Relaxed structures: La3Au on amorphous HfO2

The learned potential PET-MAD made the oxide and the electrode by melting and quenching. DFT then relaxed the atoms toward forces of 0.1 eV/Å.

A periodic stack of oxide and electrode (Au10Hf42La28O84), relaxed in r2SCAN:
164
Lattice="10.5 0 0 0 10.5 0 0 0 26.2052" pbc="T T T"
Hf 3.782 5.302 0.288
Hf 5.533 10.179 0.395
O 8.418 2.482 0.667
O 3.84 0.798 0.823
O 1.153 1.852 0.811
O 6.898 8.801 1.022
Hf 6.719 6.66 1.202
O 10.48 7.383 1.165
O 0.381 4.299 1.436
O 2.877 6.332 1.745
O 9.184 0.246 1.8
O 3.205 3.64 1.782
O 5.34 5.269 1.778
O 1.883 9.56 1.865
O 6.342 0.824 2.077
Hf 10.416 9.179 2.253
O 4.648 9.339 2.276
O 8.424 6.128 2.353
Hf 1.483 2.841 2.549
Hf 10.408 5.875 2.532
Hf 8.216 1.884 2.664
Hf 3.072 8.185 2.885
Hf 4.416 1.166 2.988
O 6.423 7.372 3.135
Hf 6.659 9.405 3.204
Hf 3.961 4.809 3.257
O 8.707 8.623 3.334
O 10.097 2.535 3.376
O 0.969 7.447 3.427
O 2.456 1.389 3.629
O 5.073 2.946 3.634
O 7.704 3.341 3.955
O 1.903 4.379 3.966
O 7.887 0.509 4.121
O 3.987 6.726 4.082
O 0.233 9.958 4.237
O 9.628 5.407 4.407
Hf 8.029 6.878 4.387
O 5.22 0.069 4.46
O 2.636 9.128 4.585
Hf 9.568 3.482 5.183
O 7.064 8.764 5.203
Hf 6.241 3.593 5.341
O 4.263 4.496 5.362
O 6.533 5.804 5.422
Hf 1.088 8.008 5.397
Hf 8.965 9.877 5.361
Hf 1.526 0.647 5.459
O 9.543 7.886 5.656
O 10.106 1.407 5.881
Hf 4.68 6.543 6.004
Hf 2.228 4.4 6.068
O 2.243 6.542 6.111
O 2.421 2.328 6.259
O 5.914 1.916 6.434
O 8.037 3.642 6.42
Hf 5.859 10.128 6.402
O 0.333 4.208 6.625
O 4.761 8.401 6.633
O 1.285 9.569 6.752
O 7.868 10.304 7.088
La 8.028 2.007 7.972
La 4.109 2.405 8.054
La 2.91 8.656 8.333
Au 3.561 5.401 8.586
La 0.383 4.791 8.976
Au 5.192 10.467 9.222
La 8.008 9.579 9.693
La 6.344 6.319 9.8
Au 9.633 7.206 9.944
Au 8.018 3.99 10.356
La 2.545 2.203 11.38
La 9.791 1.923 11.547
La 6.161 1.951 11.508
La 2.901 5.999 11.657
La 4.357 9.492 11.946
La 0.818 8.83 11.964
La 9.34 5.718 12.484
Au 6.581 7.56 12.759
La 6.352 4.632 13.586
La 8.189 10.14 13.71
Au 4.19 2.112 13.815
La 0.924 3.218 14.458
La 1.852 0.172 14.638
Au 8.43 2.602 14.568
La 1.591 6.991 14.795
La 4.632 7.95 15.194
La 8.654 7.433 15.51
La 3.642 4.208 16.093
La 5.888 1.701 16.384
Au 6.74 9.406 16.822
La 9.509 0.672 17.141
Au 1.102 8.856 17.175
La 9.145 4.158 17.276
Au 1.709 2.344 17.37
La 6.037 6.492 18.14
La 1.871 6.033 18.302
O 5.31 1.477 18.826
La 3.092 10.484 18.819
La 9.159 8.061 18.877
Hf 4.447 3.244 19.174
O 8.695 0.17 19.444
O 10.459 4.399 19.541
Hf 6.564 0.061 19.725
O 6.905 8.571 19.808
Hf 1.458 2.996 19.963
O 2.896 4.51 20.068
O 7.744 6.13 20.094
O 4.974 6.671 20.255
Hf 10.299 0.187 20.638
O 3.054 1.868 20.753
O 4.752 10.163 20.826
O 5.386 3.938 20.899
Hf 9.368 5.316 20.936
O 1.791 10.077 21.014
O 9.978 8.683 21.209
O 0.253 2.082 21.267
Hf 6.566 7.385 21.395
O 6.913 1.131 21.453
Hf 4.063 5.454 21.542
O 8.569 3.542 21.632
Hf 1.468 8.146 21.681
Hf 3.451 0.359 22.107
Hf 6.703 3.053 22.117
O 2.34 6.342 22.123
O 7.085 9.08 22.43
O 8.225 6.782 22.544
O 9.568 0.273 22.574
O 10.324 5.391 22.678
O 3.169 8.887 22.748
O 5.103 6.8 22.843
Hf 9.736 2.269 23.047
O 4.978 1.673 23.148
O 3.464 4.154 23.071
Hf 9.053 8.713 23.162
Hf 6.595 0.24 23.495
O 0.593 8.194 23.492
O 6.871 4.417 23.619
Hf 1.625 5.115 23.629
O 7.682 2.002 23.717
O 0.979 3.189 23.695
Hf 8.715 5.687 24.271
Hf 4.081 7.865 24.31
O 2.698 0.95 24.357
Hf 3.659 2.726 24.438
O 9.139 3.719 24.647
O 5.222 9.559 24.646
O 8.152 9.893 24.562
O 2.671 6.424 24.907
O 9.155 7.546 24.887
O 10.209 1.488 24.96
O 0.256 5.578 25.181
Hf 7.096 3.318 25.386
O 2.383 3.974 25.52
Hf 0.728 7.654 25.503
O 2.558 8.799 25.532
O 5.048 3.591 25.617
O 6.623 1.075 25.656
Hf 0.346 3.364 25.785
O 5.065 6.887 25.937
Hf 8.896 0.518 26.019
O 7.558 5.312 26.001
Hf 2.042 0.132 26.185
O 0.099 9.659 26.178

A periodic stack of oxide and electrode (Au10Hf42La28O84), relaxed in r2SCAN:
164
Lattice="10.5 0 0 0 10.5 0 0 0 25.7474" pbc="T T T"
Hf 7.49 0.35 0.092
O 4.669 1.244 0.055
O 9.405 7.845 0.145
O 7.211 2.29 0.633
O 1.052 5.831 0.819
Hf 2.592 7.429 0.902
O 9.262 10.212 0.975
O 3.763 9.174 1.064
O 4.585 3.404 1.355
O 2.426 1.379 1.486
O 9.882 3.214 1.631
O 7.064 7.009 1.618
Hf 5.527 8.401 1.562
Hf 0.373 1.346 1.797
O 6.29 10.358 1.847
O 4.203 6.62 1.882
Hf 4.427 1.458 2.147
Hf 9.961 8.47 2.119
O 6.62 4.54 2.27
O 1.459 8.031 2.393
Hf 7.811 2.949 2.515
Hf 0.291 4.864 2.514
O 9.543 6.46 2.53
Hf 4.46 4.812 2.77
O 2.368 4.657 2.886
O 0.509 10.227 2.981
O 8.8 1.272 3.29
Hf 7.573 6.045 3.346
O 6.262 1.806 3.409
O 8.568 8.817 3.506
O 3.636 0.234 3.576
O 0.795 2.357 3.707
O 5.88 8.524 3.667
O 8.714 4.356 3.751
Hf 7.155 10.373 3.829
O 3.917 2.841 3.854
Hf 2.037 9.386 4.231
O 5.677 5.53 4.308
O 0.641 5.057 4.649
Hf 2.17 3.54 4.723
O 3.207 7.709 4.693
O 0.605 7.941 4.848
Hf 10.035 1.291 4.99
O 8.366 6.66 5.136
Hf 4.287 1.293 5.339
Hf 4.936 8.485 5.509
O 8.541 10.416 5.508
O 5.887 10.46 5.451
Hf 9.29 8.396 5.575
O 0.796 10.37 5.633
O 3.233 4.952 5.765
Hf 1.8 6.518 5.819
Hf 9.423 4.974 5.903
O 3.385 9.897 5.901
O 2.55 2.07 6.103
O 9.588 2.874 6.062
Hf 5.471 4.807 6.233
O 5.155 2.8 6.424
O 7.413 4.659 6.631
O 5.236 6.863 6.713
O 2.096 7.562 7.499
La 7.192 10.436 7.591
La 1.867 10.012 7.815
La 7.435 6.903 8.126
La 3.438 3.001 8.264
La 8.495 3.166 8.358
La 0.392 6.112 8.873
La 4.063 7.039 8.901
Au 4.525 10.112 9.342
Au 0.866 2.71 9.707
Au 7.845 9.261 10.214
La 10.097 0.539 11.237
La 6.213 4.704 11.166
La 6.251 1.227 11.351
La 2.914 4.278 11.724
La 2.957 0.793 11.796
La 9.55 4.022 11.941
La 9.585 7.618 12.064
La 2.689 7.788 12.112
La 5.874 8.091 12.128
La 8.302 0.408 13.823
Au 0.792 1.961 13.776
La 1.116 5.395 14.337
La 8.071 5.529 14.51
La 4.546 5.774 14.52
La 5.661 2.673 14.939
La 0.314 8.752 15.034
La 4.508 9.863 15.058
Au 7.175 8.309 15.182
Au 2.734 3.075 15.648
Au 2.875 7.463 16.185
Au 1.669 0.546 16.417
La 9.825 2.555 16.472
Au 9.352 6.577 17.041
Au 7.252 4.26 17.08
La 8.559 9.735 17.505
La 1.445 5.141 17.904
La 5.765 6.92 17.881
Hf 3.409 2.015 18.193
O 6.661 0.137 18.598
La 2.242 9.121 18.663
O 9.15 1.912 18.899
Hf 7.108 2.225 18.935
O 1.744 2.797 18.968
O 5.078 2.768 19.056
O 3.753 0.368 19.333
Hf 8.362 5.258 19.44
O 4.578 5.557 19.592
O 4.501 8.339 19.683
O 1.89 6.463 19.803
O 10.303 4.764 19.91
O 7.22 6.872 19.907
O 0.814 0.092 19.957
Hf 0.26 2.004 20.116
Hf 5.491 10.182 20.1
O 7.268 3.761 20.379
O 9.735 7.972 20.656
Hf 5.17 4.037 20.783
Hf 3.613 6.873 20.766
O 6.594 1.235 20.947
Hf 0.347 6.258 21.194
O 1.873 8.254 21.488
O 9.518 0.905 21.593
O 3.95 2.726 21.595
Hf 7.877 7.727 21.646
Hf 0.031 9.611 21.552
O 6.288 9.116 21.742
O 8.808 5.829 21.827
O 1.055 2.558 21.9
O 3.675 5.222 22.006
O 6.097 5.155 22.306
Hf 7.71 1.305 22.64
O 1.241 5.265 22.618
O 4.238 7.604 22.67
Hf 2.645 3.521 22.805
O 8.934 9.143 22.872
O 9.014 2.97 22.97
Hf 7.824 4.548 23.214
O 0.978 10.157 23.249
O 6.596 2.81 23.523
O 7.036 7.27 23.477
Hf 2.341 8.305 23.478
O 0.361 7.543 23.578
Hf 0.228 1.935 23.712
Hf 4.796 5.869 23.79
Hf 5.651 8.938 23.762
O 6.53 0.261 23.971
O 2.466 1.812 23.971
O 3.772 9.703 24.009
O 8.978 0.749 24.359
O 4.016 4.081 24.354
O 0.766 3.675 24.496
O 8.993 5.504 24.638
Hf 0.554 5.662 24.592
O 2.666 6.609 24.639
Hf 10.109 9.398 24.696
O 6.476 5.013 24.939
O 5.202 7.332 25.215
Hf 5.514 3.071 25.264
Hf 2.741 0.434 25.357
Hf 7.585 6.851 25.426
O 1.591 8.956 25.437
O 0.654 0.856 25.536
O 6.883 8.914 25.598

A periodic stack of oxide and electrode (Au10Hf42La28O84), relaxed in r2SCAN:
164
Lattice="10.5 0 0 0 10.5 0 0 0 25.7356" pbc="T T T"
O 6.551 0.897 0.016
O 1.324 0.581 0.192
Hf 1.113 4.386 0.447
O 7.907 3.078 0.653
Hf 6.25 9.51 0.887
O 4.885 2.86 1.119
O 7.232 5.497 1.11
O 9.932 5.878 1.065
O 2.011 6.15 1.104
O 10.362 3.04 1.307
O 7.553 7.975 1.432
O 4.529 6.175 1.461
O 4.099 0.243 1.611
Hf 10.435 0.928 1.612
O 2.311 8.991 1.632
O 10.082 9.329 1.728
Hf 6.662 1.924 1.761
O 2.525 3.802 1.936
Hf 0.784 7.641 1.865
Hf 8.758 4.409 2.069
O 7.536 0.033 2.166
Hf 6.221 6.671 2.536
O 5.231 8.555 2.455
O 1.612 1.065 2.664
Hf 3.521 2.129 2.662
Hf 3.259 5.38 3.132
O 8.112 2.656 3.152
Hf 3.519 9.342 3.25
Hf 8.7 9.276 3.34
O 5.537 1.612 3.363
O 2.454 7.345 3.394
O 7.381 5.223 3.554
O 10.177 7.546 3.61
O 9.764 0.58 3.68
O 9.961 4.813 3.698
O 7.407 7.822 4.011
O 4.085 3.606 4.089
O 4.997 5.963 4.074
O 3.428 0.785 4.316
O 1.635 2.775 4.578
O 1.933 9.37 4.743
Hf 1.112 0.781 4.766
O 2.001 5.352 4.801
Hf 8.745 6.314 4.789
O 7.369 10.45 4.848
Hf 8.34 1.784 4.911
O 4.902 9.257 5.098
Hf 5.383 0.778 5.182
Hf 1.371 7.388 5.224
Hf 0.275 4.155 5.428
Hf 6.154 4.692 5.352
O 6.627 2.495 5.728
O 10.057 2.178 5.833
O 8.422 4.524 5.835
Hf 3.161 3.104 5.941
Hf 6.717 8.584 5.955
O 6.813 6.491 6.115
O 10.45 6.124 6.154
Au 9.567 9.156 6.477
O 4.27 1.557 6.675
O 4.71 4.274 6.694
O 2.504 7.465 6.82
O 1.628 3.796 7.076
La 3.172 9.749 7.287
La 8.558 6.327 7.941
La 0.458 1.66 8.13
La 5.804 2.373 8.307
La 2.01 5.763 8.384
Au 6.108 9.671 8.371
Au 0.481 8.678 8.924
Au 9.616 4.008 9.451
Au 3.067 1.588 10.132
La 8.534 9.783 10.217
La 5.48 7.383 10.378
La 10.175 6.545 11.395
La 2.148 9.452 11.359
Au 2.649 6.085 11.476
La 7.678 3.159 11.558
La 5.601 0.272 11.743
La 0.786 2.956 11.872
La 4.342 3.601 12.083
La 9.62 0.272 13.845
La 7.333 6.823 13.772
La 3.766 7.589 13.843
Au 9.439 4.322 13.915
La 0.031 7.456 14.366
La 2.633 0.652 14.799
La 1.956 4.634 14.821
Au 4.953 4.878 14.938
La 6.502 9.582 14.99
La 7.116 2.822 15.279
Au 0.073 9.773 16.607
La 10.045 3.043 16.782
Au 4.442 9.954 17.169
La 4.315 2.756 17.272
La 2.276 7.669 17.326
La 5.465 6.473 17.518
La 9.245 6.768 17.613
La 7.953 10.448 18.236
La 1.886 0.936 18.689
O 9.462 4.587 18.768
O 5.39 4.112 18.947
Hf 7.515 4.143 19.188
O 7.242 6.162 19.174
O 0.812 6.586 19.284
O 3.893 7.076 19.362
O 8.969 8.388 19.61
O 0.356 2.577 19.74
Hf 0.92 4.557 19.665
Hf 4.196 9.126 19.854
O 6.343 9.622 19.987
Hf 0.525 8.495 20.072
O 0.378 10.482 20.295
O 8.269 1.137 20.526
Hf 7.337 7.7 20.533
O 3.258 0.261 20.575
Hf 4.738 3.611 20.804
O 2.764 4.643 20.82
O 6.935 3.815 21.104
O 2.492 8.378 21.166
Hf 10.121 1.531 21.264
O 5.258 1.75 21.285
Hf 3.549 6.532 21.355
O 5.367 7.714 21.375
Hf 6.682 0.41 21.545
O 0.173 4.51 21.66
O 8.131 6.259 21.805
O 5.003 5.252 22.016
O 10.479 7.866 22.02
O 1.484 2.011 22.321
O 7.517 8.901 22.285
Hf 3.508 1.023 22.417
O 1.835 6.226 22.62
O 5.017 10.103 22.668
O 3.731 3.076 22.789
O 10.284 10.411 22.85
Hf 6.856 4.982 22.851
Hf 9.959 6.028 22.881
Hf 1.869 4.116 22.966
Hf 1.722 8.296 23.073
O 7.569 0.674 23.306
O 9.577 2.438 23.338
O 3.763 7.471 23.375
Hf 5.608 8.346 23.409
O 2.262 10.233 23.579
Hf 8.783 9.504 23.772
O 6.288 3.328 24.03
Hf 0.64 1.285 24.147
O 8.477 5.151 24.12
O 6.273 6.492 24.203
O 0.568 5.059 24.334
O 9.501 7.666 24.388
Hf 7.981 2.15 24.601
O 3.925 1.192 24.652
O 1.758 2.941 24.778
O 3.392 4.88 24.779
Hf 4.438 3.072 24.88
O 7.154 8.808 24.879
O 1.967 8.106 25.104
O 9.389 0.684 25.308
O 4.649 8.678 25.414
Hf 3.524 6.742 25.508
Hf 7.973 6.736 25.45
Hf 3.012 10.029 25.676

A periodic stack of oxide and electrode (Au10Hf42La28O84), relaxed in r2SCAN:
164
Lattice="10.5 0 0 0 10.5 0 0 0 25.8679" pbc="T T T"
O 8.913 8.305 0.046
Hf 5.762 4.22 0.104
O 4.755 0.061 0.201
Hf 3.457 6.823 0.492
Hf 3.359 1.619 0.62
Hf 7.412 6.97 0.551
O 1.545 0.72 0.933
O 9.287 5.95 0.948
O 5.436 7.534 1.076
O 7.178 10.371 1.129
O 9.258 2.803 1.254
O 4.233 5.088 1.255
O 1.721 6.102 1.382
O 3.249 8.64 1.522
O 0.603 9.018 1.468
O 6.949 5.252 1.658
Hf 5.255 9.411 1.801
Hf 7.473 1.879 1.901
Hf 9.136 9.403 1.862
O 5.613 2.91 1.966
O 2.868 2.828 2.183
O 7.663 8.056 2.418
O 3.786 0.469 2.511
Hf 9.231 4.66 2.469
Hf 2.023 9.85 2.672
Hf 2.495 4.794 2.815
O 8.895 0.588 2.917
O 0.462 3.888 3.118
Hf 5.493 5.028 3.154
O 7.867 3.448 3.297
O 3.924 6.328 3.309
Hf 4.308 2.357 3.677
O 9.844 8.729 3.718
O 6.376 1.296 3.836
O 9.321 6.176 3.81
O 5.365 9.064 3.835
O 1.047 0.666 4.036
Hf 7.84 7.567 4.391
O 2.318 8.582 4.36
O 1.66 5.885 4.453
Hf 0.75 2.62 4.721
O 6.155 6.538 4.682
O 2.641 3.447 4.785
O 5.565 3.75 4.787
Hf 4.175 7.633 4.794
Hf 0.415 7.363 4.935
Hf 9.592 10.49 4.864
O 4.073 0.987 5.247
O 9.302 1.992 5.168
Hf 7.4 2.774 5.171
O 7.777 9.481 5.282
Hf 5.785 10.446 5.452
O 9.041 7.126 6.047
O 7.903 4.485 6.099
O 0.211 9.235 6.055
O 3.864 6.21 6.189
O 0.372 3.909 6.321
Hf 2.267 4.955 6.304
O 4.557 9.024 6.387
La 2.315 10.313 6.389
O 6.646 1.495 6.546
O 0.921 6.482 6.809
La 5.819 5.176 7.082
Hf 9.479 5.336 7.07
La 8.865 8.845 7.786
La 0.354 2.181 8.317
La 6.703 1.37 8.878
La 4.869 8.614 8.859
Au 8.428 3.817 9.25
La 1.337 7.015 9.164
Au 1.75 9.96 9.474
La 3.555 4.173 9.803
La 8.082 6.642 10.206
La 3.462 1.172 11.303
Au 5.149 6.527 11.298
La 9.726 10.248 11.292
La 0.097 3.97 11.504
La 6.646 3.737 11.828
La 6.343 9.279 12.24
La 2.478 7.815 12.359
Au 2.956 4.677 12.734
La 9.131 6.906 13.48
La 0.611 1.489 14.037
La 7.253 1.949 14.412
La 4.09 2.43 14.443
La 5.241 6.202 14.575
Au 9.248 4.075 14.718
Au 1.001 8.466 14.841
La 4.013 9.761 15.067
La 1.466 5.223 15.264
La 8.93 9.614 16.019
Au 8.044 6.356 16.224
Au 1.276 0.419 16.71
Au 6.296 0.567 16.944
Au 3.803 5.115 17.098
La 2.416 8.026 17.606
La 9.954 3.155 17.745
La 6.453 3.99 17.745
La 3.463 1.821 18.085
La 6.276 8.04 18.075
O 8.28 4.178 19.108
O 0.68 8.457 19.096
O 9.321 1.524 19.216
Hf 0.098 10.401 19.163
Hf 7.466 0.818 19.555
O 4.144 7.886 19.568
O 5.926 2.207 19.721
O 6.072 5.599 19.76
Hf 4.078 5.823 20.044
O 1.956 5.866 20.041
O 6.467 9.511 20.165
O 3.602 0.613 20.271
O 3.585 3.79 20.331
O 8.662 7.226 20.284
Hf 0.254 6.973 20.382
O 8.987 9.972 20.597
Hf 7.922 5.302 20.731
Hf 1.535 3.874 20.845
Hf 4.476 9.386 20.894
O 0.873 0.309 21.046
O 10.077 5.105 21.017
Hf 4.631 2.263 21.261
Hf 7.719 8.603 21.582
O 7.698 1.434 21.74
O 0.119 2.744 21.808
O 0.821 7.694 22.015
Hf 9.672 0.882 22.11
O 4.083 6.384 22.064
O 7.126 6.691 22.17
O 3.002 9 22.245
O 2.728 2.502 22.359
Hf 2.293 0.453 22.489
O 4.496 0.555 22.517
O 8.013 4.155 22.462
O 5.716 8.742 22.464
O 1.698 4.894 22.64
O 5.46 3.218 22.748
Hf 9.92 4.336 23.082
Hf 2.351 7.068 23.106
O 8.7 9.583 23.085
Hf 7.14 2.433 23.491
O 0.562 0.399 23.643
Hf 5.684 6.744 23.567
O 9.91 6.221 23.749
O 9.218 2.217 23.905
Hf 3.067 3.878 24.031
O 6.545 0.555 24.127
Hf 4.813 9.825 24.15
O 4.643 5.169 24.426
O 4.009 7.802 24.461
O 2.83 10.467 24.509
O 2.299 5.699 24.828
O 1.347 7.944 24.837
O 6.56 8.379 24.804
O 6.912 5.73 24.94
Hf 7.947 9.86 24.904
O 10.457 4.193 25.081
O 1.928 2.662 25.212
O 4.381 2.832 25.261
Hf 1.033 9.82 25.367
Hf 0.286 6.208 25.505
Hf 10.419 2.253 25.616
O 7.101 2.767 25.589
O 9.621 0.242 25.848

A periodic stack of oxide and electrode (Au10Hf42La28O84), relaxed in r2SCAN:
164
Lattice="10.5 0 0 0 10.5 0 0 0 25.652" pbc="T T T"
Hf 6.209 3.728 0.093
Hf 4.525 9.76 0.132
Hf 1.391 1.283 0.25
Hf 10.184 8.495 0.394
Hf 2.578 4.319 0.487
Hf 7.99 1.02 0.552
O 7.971 4.87 0.598
O 9.891 2.06 0.937
O 6.392 10.035 0.939
O 1.026 9.991 1.117
O 0.489 4.59 1.217
O 8.744 7.321 1.166
O 6.455 2.077 1.268
O 8.925 9.888 1.363
O 6.391 7.104 1.464
O 2.158 2.429 1.801
O 0.799 7.546 1.765
O 5.896 4.457 1.972
O 2.871 5.411 2.056
Hf 7.399 8.713 2.093
O 3.793 9.287 2.089
Hf 7.513 5.692 2.466
Hf 10.152 3.194 2.705
Hf 1.823 9.069 2.813
Hf 1.176 5.905 2.968
O 9.433 5.174 3.147
O 4.688 1.31 3.239
O 8.212 2.8 3.207
Hf 6.076 2.819 3.257
Hf 2.929 2.375 3.738
O 6.714 9.754 3.74
O 1.328 3.929 3.788
O 8.015 7.446 3.762
O 2.522 0.203 4.031
O 10.398 1.715 4.048
O 2.219 7.449 3.962
Hf 4.678 9.877 4.028
O 4.411 3.697 4.159
O 6.855 5.117 4.306
O 0.471 9.238 4.365
O 4.966 7.794 4.873
O 6.598 2.029 5.039
O 0.417 6.01 5
Hf 4.887 5.668 5.133
Hf 8.769 5.811 5.244
Hf 8.008 9.002 5.235
Hf 8.602 2.143 5.295
Hf 0.829 0.522 5.423
O 9.064 0.143 5.577
O 2.141 2.259 5.626
O 9.479 3.945 5.662
O 3.005 5.194 5.837
Hf 1.118 7.782 5.834
O 4.664 10.327 5.945
Hf 1.208 4.203 5.972
O 9.301 7.684 6.06
O 2.891 8.069 6.802
Hf 4.908 8.472 6.933
O 6.955 9.068 6.855
O 0.762 9.685 6.97
La 5.513 1.923 7.08
O 7.871 2.011 7.226
Au 6.346 5.433 7.451
La 9.154 0.306 8.2
La 3.467 5.608 8.262
Au 0.56 5.878 8.253
La 8.361 7.485 8.356
La 8.794 3.843 8.526
La 1.779 8.818 8.951
La 1.728 2.577 9.276
Au 4.577 8.589 9.772
La 5.59 3.492 10.516
La 6.591 6.448 10.93
La 6.31 0.039 11.107
La 10.314 5.726 11.369
La 9.534 1.825 11.455
La 9.572 9.034 11.915
Au 2.296 3.389 12.017
La 3.56 6.442 12.035
La 2.78 0.12 12.075
La 7.928 4.278 13.635
La 4.433 2.99 14.034
La 6.421 8.169 14.006
Au 9.28 7.025 14.28
La 0.452 2.153 14.419
La 1.524 5.438 14.382
Au 4.422 0.007 14.592
La 7.672 0.651 14.709
La 1.12 9.02 15.02
Au 3.709 7.416 15.241
Au 7.47 3.131 16.378
La 5.8 5.777 16.694
Au 2.218 0.615 16.794
Au 1.728 3.62 16.751
La 9.489 5.586 17.047
La 4.639 2.453 17.379
La 5.06 9.375 17.548
La 9.89 1.94 18.223
La 2.843 6.033 18.202
O 7.529 6.034 18.403
O 0.573 6.235 18.901
O 8.901 8.5 19.148
O 9.194 4.062 19.185
O 5.001 7.297 19.186
Hf 7.182 4.112 19.395
Hf 2.181 0.045 19.532
O 7.893 1.238 19.531
O 2.94 1.898 19.529
O 0.129 10.254 19.639
O 5.597 2.779 19.653
O 2.248 8.375 19.668
Hf 0.194 7.993 19.839
O 6.63 9.356 19.8
Hf 7.333 7.39 19.943
O 4.168 10.025 20.092
Hf 5.817 0.819 20.269
Hf 0.18 4.781 20.361
Hf 8.629 10.187 20.501
Hf 3.716 3.276 20.557
O 2.356 4.908 20.566
O 0.522 2.792 20.667
O 6.564 5.595 20.69
Hf 4.1 8.139 20.707
O 9.318 6.496 20.755
O 7.549 3.393 21.574
O 1.991 0.164 21.732
O 4.636 1.775 21.732
O 0.343 8.415 21.802
O 8.106 8.514 21.811
O 7.03 0.415 21.914
O 9.529 0.824 21.984
O 4.443 5.242 22.344
O 0.45 5.487 22.338
O 2.872 7.375 22.328
O 5.388 8.126 22.287
Hf 0.782 1.789 22.364
Hf 6.404 4.8 22.525
O 2.641 3.074 22.605
Hf 2.371 5.148 22.665
Hf 9.561 7.082 22.835
Hf 8.089 1.997 22.972
O 7.649 6.21 23.095
Hf 1.724 9.151 23.167
O 9.87 2.982 23.327
Hf 6.918 9.338 23.338
O 6.039 2.957 23.649
Hf 4.315 1.909 23.726
Hf 4.402 7.047 23.847
O 5.298 0.16 24.021
O 0.958 0.399 24.082
O 7.955 0.375 24.344
O 0.522 8.036 24.28
O 8.492 8.319 24.392
O 5.809 5.527 24.632
O 2.865 5.696 24.583
O 9.562 5.842 24.567
O 3.298 8.641 24.557
O 5.871 8.154 24.784
O 1.295 3.152 24.94
O 8.043 2.824 24.97
Hf 9.811 3.976 25.17
Hf 7.532 6.664 25.185
O 3.319 0.843 25.382
O 4.2 3.316 25.4

A periodic stack of oxide and electrode (Au10Hf42La28O84), relaxed in r2SCAN:
164
Lattice="10.5 0 0 0 10.5 0 0 0 25.3054" pbc="T T T"
O 9.49 0.274 0.046
Hf 8.238 5.574 0.022
Hf 2.789 1.985 0.307
Hf 2.481 7.436 0.251
O 4.301 8.306 0.434
Hf 6.115 2.859 0.506
O 3.809 5.869 0.611
O 10.192 5.595 0.685
Hf 5.055 10.174 0.77
Hf 5.603 6.735 0.854
O 6.739 8.986 1.093
O 1.82 3.54 1.288
O 8.08 3.828 1.284
O 4.57 1.702 1.507
O 9.427 8.285 1.514
O 1.515 8.751 1.576
O 1.887 0.78 1.789
Hf 10.247 3.704 1.751
Hf 10.361 10.198 1.769
O 7.54 6.297 1.885
O 1.859 6.245 1.958
O 5.358 4.398 2.065
Hf 3.247 4.775 2.236
O 10.004 1.728 2.489
Hf 0.055 6.92 2.541
O 6.72 2.137 2.628
O 4.463 10.056 2.717
O 5.481 7.393 2.754
Hf 7.595 8.25 2.784
O 8.498 10.162 2.77
Hf 7.028 4.339 3.222
O 9.909 5.161 3.242
Hf 2.617 9.415 3.387
Hf 4.868 1.6 3.57
Hf 1.424 1.835 3.598
O 3.237 3.013 3.585
O 0.672 10.21 3.774
Hf 8.214 1.3 3.872
O 3.68 5.742 3.959
O 9.175 7.682 4.136
O 1.254 7.772 4.074
O 8.462 3.28 4.314
O 3.071 0.629 4.539
O 6.722 8.693 4.537
O 5.54 3.408 4.649
O 6.811 5.849 4.572
Hf 5.169 7.209 4.75
O 6.403 0.894 4.875
Hf 10.359 4.008 5.049
O 3.523 8.42 4.957
O 0.505 2.114 5.352
Hf 10.319 9.088 5.395
O 8.848 0.192 5.502
Hf 3.775 4.156 5.455
O 1.723 4.839 5.593
Hf 2.215 6.821 5.67
Hf 8.056 6.801 5.9
O 9.418 5.436 6.13
O 4.108 6.064 6.279
Hf 6.933 9.786 6.284
O 3.438 2.4 6.519
O 1.203 10.107 6.526
O 0.645 7.586 6.572
O 6.204 7.661 6.638
Hf 3.107 0.42 6.725
O 8.676 8.565 6.728
O 5.099 0.028 7
La 6.149 2.503 6.965
La 10.064 1.38 7.571
La 5.443 5.935 8.227
La 9.435 4.861 8.423
La 1.016 8.635 8.64
La 2.664 3.391 8.694
La 8.016 7.971 9.161
La 5.374 10.303 9.46
Au 4.886 2.718 10.551
La 3.641 7.361 10.641
La 7.886 3.259 10.844
La 2.439 0.426 10.913
Au 0.391 2.631 10.877
La 0.545 5.73 10.886
La 8.762 0.214 11.359
Au 0.412 8.792 11.842
La 8.343 7.021 12.233
Au 5.756 8.595 12.344
La 5.896 5.191 12.353
La 2.831 3.685 12.82
La 5.439 0.836 13.314
La 2.325 7.684 13.771
La 9.923 4.133 13.901
Au 8.14 1.824 14.063
La 0.619 0.636 14.478
La 8.667 9.028 15.032
La 5.506 7.712 15.321
Au 3.545 5.246 15.353
Au 8.089 6.057 15.543
La 6.116 3.795 15.852
Au 1.786 2.921 16.069
Au 6.641 0.345 16.321
Au 2.61 8.169 16.684
La 3.707 0.517 16.841
La 0.784 5.768 16.81
La 8.727 2.248 17.311
O 7.126 3.902 18.044
Hf 7.766 6.126 18.408
O 9.791 6.952 18.474
O 6.889 7.935 18.629
La 0.371 9.314 18.569
O 2.201 0.466 18.816
Hf 1.338 2.395 18.8
O 4.822 9.836 19.042
Hf 6.87 9.926 19.015
O 4.521 2.175 19.094
La 4.401 7.349 19.093
O 1.353 4.386 19.309
O 5.861 5.594 19.314
O 10.041 1.852 19.361
Hf 5.84 3.583 19.632
O 8.871 5.305 20.094
Hf 0.344 6.112 20.075
O 8.912 9.911 20.137
Hf 3.751 0.621 20.2
Hf 8.573 1.347 20.702
O 2.26 2.19 20.703
O 7.308 3.071 20.847
O 2.564 6.227 20.788
O 6.56 0.475 20.895
O 0.397 7.863 21.035
Hf 2.444 4.123 21.215
O 4.486 4.013 21.316
O 2.77 9.459 21.271
O 4.83 7.877 21.357
O 7.886 7.809 21.613
Hf 8.432 4.475 21.833
O 0.439 4.842 21.819
Hf 9.51 8.929 21.961
O 4.198 0.921 22.206
O 9.373 2.659 22.244
Hf 3.023 7.539 22.236
O 6.65 5.334 22.377
O 0.383 0.045 22.459
Hf 6.301 7.366 22.629
O 8.283 0.317 22.948
Hf 6.125 0.801 22.891
Hf 2.456 0.034 23.012
O 2.558 4.117 23.203
Hf 4.887 4.408 23.335
O 4.409 6.439 23.381
O 6.254 2.738 23.554
O 9.134 5.282 23.567
O 6.183 9.342 23.581
Hf 10.017 1.443 23.737
O 2.463 8.75 23.827
Hf 0.646 4.797 23.865
O 9.381 8.429 23.862
O 1.613 6.486 24.026
O 1.557 1.546 24.086
O 3.727 0.36 24.726
O 7.116 7.213 24.657
Hf 7.952 9.399 24.74
O 10.269 3.159 24.914
O 4.234 3.286 24.996
O 6.28 4.875 25.028
O 6.554 0.843 25.198
